Crystal record: Fr2CsAgF6 (Fm-3m)

This crystal was derived from Fr2KAgF6 (Fm-3m; itself a constructed crystal) by replacing K by Cs.

Method
Structure relaxed by r2SCAN in our DFT code. Relaxed separately: the hybrid HSE06 (our DFT code), PBEsol (our DFT code) and the machine-learned potential PET-MAD-S 1.6.

Computing times, on virtual CPUs of a shared AMD EPYC server
Method | k-points | One run
r2SCAN (our DFT code) | 6×6×6 | 31 s on 1 CPU
r2SCAN (VASP) | 6×6×6 | not given
PBEsol (our DFT code) | 6×6×6 | 27 s on 1 CPU
OFR2 (VASP) | 6×6×6 | not given
r2SCAN+D3(BJ)-ATM (our DFT code) | 6×6×6 | 19 s on 1 CPU
HSE06 (our DFT code) | 6×6×6 | 34 s on 8 CPUs
PET-MAD-S 1.6 | n/a | under 1 s on 1 CPU
One run is the wall time to compute the 10-atom cell from scratch, at fixed geometry with those k-points, plus any analysis of its bands, orbitals and charges, which differs between methods.

HSE06 tends to make a metal's bands too wide and its moments too large, so a GGA is often nearer to measurement. The density of states is a broadened average over interpolated bands, and can be 20% or more from the value at the Fermi level itself. A review of the runs doubts the density of states, as the average over energy may be far from the value at the Fermi level itself, and can even change the other way.

Structure
data_Fr2CsAgF6
_symmetry_space_group_name_H-M 'Fm-3m'
_symmetry_Int_Tables_number 225
_cell_length_a 9.679
_cell_length_b 9.679
_cell_length_c 9.679
_cell_angle_alpha 90
_cell_angle_beta 90
_cell_angle_gamma 90
loop_
_atom_site_label
_atom_site_fract_x
_atom_site_fract_y
_atom_site_fract_z
F1 0 0 0.2841
Cs1 0 0 0
Ag1 0 0 0.5
Fr1 0.25 0.25 0.25

Properties
Formation energy (eV/atom): r2SCAN gives −2.236, HSE06 gives −1.964, PBEsol gives −2.050, PET-MAD-S 1.6 gives −2.325
Volume per atom (Å³): r2SCAN gives 22.67, HSE06 gives 23.14, PBEsol gives 22.09, PET-MAD-S 1.6 gives 22.12
Density of states at E_F (states/eV per atom): r2SCAN gives 0.93, HSE06 gives 0.92, PBEsol gives 0.87
Highest phonon at Γ (cm⁻¹): r2SCAN gives 433, HSE06 gives 363, PBEsol gives 421, PET-MAD-S 1.6 gives 446

It has no band gap in r2SCAN, and the states at the Fermi level are mainly F p and Ag d. It has none in HSE06 either.

Stability
At 0 K, r2SCAN finds it unstable, with imaginary vibration at the zone centre (down to 81i cm⁻¹).